Relaxed structures: F-43m ScNiSb(110) on Fm-3m K2Se(110)

3 cells of ScNiSb(110) on 2 of K2Se(110), with [1-1-2] along [001]; the film is strained by +2.8% and +2.8% in the plane and −1.6% along its normal. The learned potential PET-MAD placed the film on the substrate, for up to three pairs of terminations. DFT then relaxed up to 6 Å on each side of the interface, with the rest of the substrate held and the rest of the film rigid, and the same atoms of each slab alone.

The interface (28 K, 33 Ni, 33 Sb, 33 Sc and 14 Se atoms), relaxed in r2SCAN+rVV10:
141
Lattice="0 7.6361 0 -10.7991 0 0 0 0 53.76" pbc="T T F"
K -8.104 1.771 6.875
K -2.705 1.771 6.875
K -8.104 5.866 6.872
K -2.704 5.866 6.872
Se -5.407 7.634 7.013
Se -0.007 7.634 7.013
Se -8.107 3.818 9.47
Se -2.707 3.818 9.47
K -5.404 1.921 9.585
K -0.004 1.921 9.585
K -5.403 5.715 9.589
K -0.004 5.715 9.589
Se -5.4 0 12.236
Se 0 0 12.236
K -8.099 1.909 12.236
K -2.7 1.909 12.236
K -8.099 5.727 12.236
K -2.7 5.727 12.236
K -5.4 1.909 14.936
K 0 1.909 14.936
Se -8.099 3.818 14.936
Se -2.7 3.818 14.936
K -5.4 5.727 14.936
K 0 5.727 14.936
Se -5.4 0 17.636
Se 0 0 17.636
K -8.099 1.909 17.636
K -2.7 1.909 17.636
K -8.099 5.727 17.636
K -2.7 5.727 17.636
K -5.506 5.372 19.859
K -0.087 2.037 20.09
Se -2.704 3.877 20.176
Se -8.084 3.629 20.404
K -10.623 5.626 20.622
K -5.308 1.803 20.77
K -3.12 6.134 22.504
K -9.102 1.213 23.16
K -2.182 3.199 23.277
K -6.845 5.009 23.461
Se -4.256 0.983 23.803
Se -0.315 6.177 23.847
Sc -2.133 7.527 25.638
Sc -5.655 2.29 25.741
Sb -3.966 4.967 25.701
Sb -0.252 2.461 25.782
Sc -9.501 5.03 25.783
Ni -1.301 4.999 25.844
Ni -4.828 7.438 25.847
Sb -7.505 7.526 25.778
Ni -8.406 2.434 25.878
Sc -9.346 1.113 27.843
Sb -3.907 1.126 27.848
Ni -1.261 1.112 27.828
Sb -7.495 3.745 27.794
Ni -4.844 3.651 27.839
Sc -2.159 3.682 27.809
Sc -5.732 6.215 27.845
Ni -8.485 6.217 27.858
Sb -0.376 6.268 27.872
Ni -8.434 2.426 29.932
Sc -5.747 2.403 29.923
Sb -0.337 2.426 29.931
Sc -9.35 4.941 29.931
Sb -3.93 4.961 29.941
Sb -7.531 7.518 29.942
Ni -1.247 4.96 29.951
Ni -4.836 7.506 29.954
Sc -2.156 7.495 29.951
Sc -9.342 1.142 32.04
Ni -1.243 1.142 32.04
Sb -3.931 1.153 32.039
Sb -7.531 3.699 32.039
Ni -4.842 3.687 32.04
Sc -2.143 3.687 32.04
Ni -8.442 6.233 32.04
Sc -5.742 6.232 32.04
Sb -0.332 6.244 32.039
Sb -0.332 2.426 34.15
Sb -3.931 4.972 34.15
Sb -7.531 7.517 34.15
Ni -8.442 2.415 34.151
Sc -5.742 2.414 34.151
Sc -9.342 4.96 34.151
Ni -1.243 4.96 34.151
Ni -4.842 7.505 34.151
Sc -2.143 7.505 34.151
Sc -9.342 1.142 36.261
Ni -1.243 1.142 36.262
Sb -3.931 1.153 36.261
Sb -7.531 3.699 36.261
Ni -4.842 3.687 36.262
Sc -2.143 3.687 36.261
Ni -8.442 6.233 36.262
Sc -5.742 6.232 36.261
Sb -0.332 6.244 36.261
Ni -8.442 2.415 38.373
Sc -5.742 2.414 38.372
Sb -0.332 2.426 38.371
Sc -9.342 4.96 38.372
Sb -3.931 4.972 38.371
Ni -1.243 4.96 38.373
Sb -7.531 7.517 38.371
Ni -4.842 7.505 38.373
Sc -2.143 7.505 38.372
Sc -9.342 1.142 40.483
Ni -1.243 1.142 40.483
Sb -3.931 1.153 40.482
Sb -7.531 3.699 40.482
Ni -4.842 3.687 40.483
Sc -2.143 3.687 40.483
Ni -8.442 6.233 40.483
Sc -5.742 6.232 40.483
Sb -0.332 6.244 40.482
Ni -8.442 2.411 42.571
Sc -5.742 2.412 42.573
Sb -0.331 2.427 42.576
Sc -9.342 4.957 42.573
Sb -3.931 4.972 42.576
Ni -1.243 4.956 42.571
Sb -7.531 7.517 42.576
Ni -4.842 7.502 42.571
Sc -2.142 7.503 42.573
Sc -9.346 1.129 44.702
Ni -1.248 1.131 44.668
Sb -3.927 1.161 44.675
Sb -7.527 3.707 44.675
Ni -4.848 3.676 44.668
Sc -2.146 3.675 44.702
Ni -8.448 6.222 44.668
Sc -5.746 6.22 44.702
Sb -0.327 6.252 44.675
Ni -8.492 2.334 46.609
Ni -1.292 4.879 46.609
Ni -4.892 7.425 46.609
Sc -5.774 2.365 46.685
Sc -9.374 4.91 46.685
Sc -2.175 7.455 46.685
Sb -0.329 2.425 46.901
Sb -3.929 4.971 46.901
Sb -7.529 7.516 46.901

The strained slab of F-43m ScNiSb(110) alone (33 Ni, 33 Sb and 33 Sc atoms), relaxed in r2SCAN+rVV10:
99
Lattice="0 7.6361 0 -10.7991 0 0 0 0 34.56" pbc="T T F"
Sb -0.349 2.382 6.659
Sb -3.949 4.927 6.66
Sb -7.548 7.473 6.66
Sc -5.783 2.335 6.85
Sc -9.383 4.88 6.85
Sc -2.183 7.426 6.85
Ni -8.471 2.349 6.95
Ni -1.272 4.894 6.95
Ni -4.871 7.44 6.95
Sc -9.349 1.11 8.834
Sc -2.15 3.655 8.834
Sc -5.75 6.201 8.834
Sb -3.921 1.15 8.86
Ni -1.276 1.077 8.865
Ni -4.876 3.623 8.865
Sb -7.521 3.695 8.86
Ni -8.476 6.168 8.865
Sb -0.322 6.24 8.86
Ni -8.437 2.404 10.966
Sc -5.753 2.38 10.96
Sb -0.336 2.404 10.953
Sc -9.353 4.925 10.96
Sb -3.936 4.949 10.953
Ni -1.238 4.949 10.966
Sb -7.535 7.495 10.953
Ni -4.838 7.495 10.966
Sc -2.153 7.471 10.96
Sc -9.342 1.125 13.059
Sb -3.932 1.137 13.059
Ni -1.243 1.125 13.06
Sb -7.532 3.682 13.059
Ni -4.843 3.671 13.06
Sc -2.143 3.67 13.059
Ni -8.443 6.216 13.06
Sc -5.743 6.216 13.059
Sb -0.332 6.228 13.059
Ni -8.443 2.398 15.17
Sc -5.743 2.398 15.17
Sb -0.332 2.41 15.169
Sc -9.342 4.943 15.17
Ni -1.243 4.943 15.17
Sb -3.932 4.955 15.169
Sb -7.532 7.5 15.169
Ni -4.843 7.489 15.17
Sc -2.143 7.488 15.17
Sc -9.342 1.125 17.281
Sb -3.932 1.137 17.28
Ni -1.243 1.125 17.281
Sb -7.532 3.682 17.28
Ni -4.843 3.671 17.281
Sc -2.143 3.67 17.281
Ni -8.443 6.216 17.281
Sc -5.743 6.216 17.281
Sb -0.332 6.228 17.28
Ni -8.443 2.398 19.392
Sc -5.743 2.398 19.392
Sb -0.332 2.41 19.391
Sc -9.342 4.943 19.392
Ni -1.243 4.943 19.392
Sb -3.932 4.955 19.391
Sb -7.532 7.5 19.391
Ni -4.843 7.489 19.392
Sc -2.143 7.488 19.392
Sc -9.342 1.125 21.502
Sb -3.932 1.137 21.502
Ni -1.243 1.125 21.503
Sb -7.532 3.682 21.502
Ni -4.843 3.671 21.503
Sc -2.143 3.67 21.502
Ni -8.443 6.216 21.503
Sc -5.743 6.216 21.502
Sb -0.332 6.228 21.502
Ni -8.443 2.394 23.59
Sc -5.743 2.395 23.593
Sb -0.332 2.41 23.595
Sc -9.342 4.941 23.593
Ni -1.243 4.94 23.59
Sb -3.931 4.955 23.595
Sb -7.531 7.501 23.595
Ni -4.843 7.485 23.59
Sc -2.143 7.486 23.593
Sc -9.346 1.113 25.721
Sb -3.927 1.145 25.695
Ni -1.249 1.114 25.687
Sb -7.527 3.69 25.695
Ni -4.848 3.66 25.687
Sc -2.147 3.658 25.721
Ni -8.448 6.205 25.687
Sc -5.747 6.204 25.721
Sb -0.328 6.236 25.695
Ni -8.492 2.317 27.629
Ni -1.293 4.863 27.629
Ni -4.893 7.408 27.629
Sc -5.775 2.348 27.705
Sc -9.375 4.893 27.705
Sc -2.175 7.439 27.705
Sb -0.33 2.409 27.921
Sb -3.93 4.954 27.921
Sb -7.529 7.5 27.921
